Relaxed crystal structures

LiNb2O5 (P1), relaxed in HSE06:
{"group": "P1", "cell": {"a": 5.122, "b": 5.766, "c": 7.337, "alpha": 107.65, "beta": 92.11, "gamma": 115.26}, "sites": [["Li", "1a", 0, 0, 0], ["Li", "1a", 0.3019, 0.5903, 0.468], ["Nb", "1a", 0.0402, 0.0502, 0.5222], ["Nb", "1a", 0.2867, 0.5708, 0.9813], ["Nb", "1a", 0.631, 0.2766, 0.7377], ["Nb", "1a", 0.6585, 0.3073, 0.2461], ["O", "1a", 0.0575, 0.4597, 0.7124], ["O", "1a", 0.2281, 0.1388, 0.8006], ["O", "1a", 0.3187, 0.9145, 0.0922], ["O", "1a", 0.4014, 0.4699, 0.186], ["O", "1a", 0.4514, 0.2996, 0.4936], ["O", "1a", 0.6412, 0.6494, 0.8908], ["O", "1a", 0.6412, 0.9474, 0.6002], ["O", "1a", 0.8438, 0.3233, 0.9987], ["O", "1a", 0.888, 0.151, 0.3186], ["O", "1a", 0.9832, 0.7007, 0.4021]]}

LiNb2O5 (P-1), no spin, relaxed in HSE06:
{"group": "P-1", "cell": {"a": 5.738, "b": 5.056, "c": 7.396, "alpha": 87.75, "beta": 108.42, "gamma": 64.01}, "sites": [["Li", "2i", 0.7059, 0.653, 0.2644], ["Nb", "2i", 0.2465, 0.3948, 0.2224], ["Nb", "1a", 0, 0, 0], ["Nb", "1b", 0, 0, 0.5], ["O", "2i", 0.8338, 0.4372, 0.0514], ["O", "2i", 0.1528, 0.242, 0.4283], ["O", "2i", -0.0005, 0.8162, 0.2639], ["O", "2i", 0.3483, 1.0033, 0.1468], ["O", "2i", 0.6108, 0.3329, 0.3489]]}

LaAuO3 (Pbcm), relaxed in HSE06:
{"group": "Pbcm", "cell": {"a": 4.05, "b": 13.118, "c": 5.674}, "sites": [["La", "4d", 0.2355, 0.0815, 0.25], ["Au", "4d", 0.4228, 0.8299, 0.25], ["O", "4c", 0.3427, 0.25, 0], ["O", "8e", 0.2447, 0.5789, 0.5067]]}

LaAuO3 (C2/m), relaxed in HSE06:
{"group": "C2/m", "cell": {"a": 13.382, "b": 5.689, "c": 4.089, "beta": 101.34}, "sites": [["La", "4i", 0.6661, 0, 0.2125], ["Au", "4i", 0.0856, 0, 0.8234], ["O", "4g", 0, 0.2418, 0], ["O", "8j", 0.1736, 0.2447, 0.6955]]}

LiNb2O5 (P1), relaxed in HSE06:
{"group": "P1", "cell": {"a": 5.122, "b": 5.872, "c": 7.201, "alpha": 70.74, "beta": 89.56, "gamma": 65.49}, "sites": [["Li", "1a", 0, 0, 0], ["Li", "1a", 0.0968, 0.0888, 0.3963], ["Nb", "1a", 0.3152, 0.3951, 0.9924], ["Nb", "1a", 0.3473, 0.4565, 0.4707], ["Nb", "1a", 0.6673, 0.6603, 0.2663], ["Nb", "1a", 0.6882, 0.7238, 0.7407], ["O", "1a", 0.0412, 0.3276, 0.8889], ["O", "1a", 0.1233, 0.4493, 0.222], ["O", "1a", 0.249, 0.8272, 0.2745], ["O", "1a", 0.3948, 0.0544, 0.5922], ["O", "1a", 0.4536, 0.4887, 0.7133], ["O", "1a", 0.5256, 0.6413, 0.9914], ["O", "1a", 0.6083, 0.057, 0.096], ["O", "1a", 0.6992, 0.2929, 0.3685], ["O", "1a", 0.8718, 0.6458, 0.4992], ["O", "1a", 0.948, 0.8097, 0.8319]]}
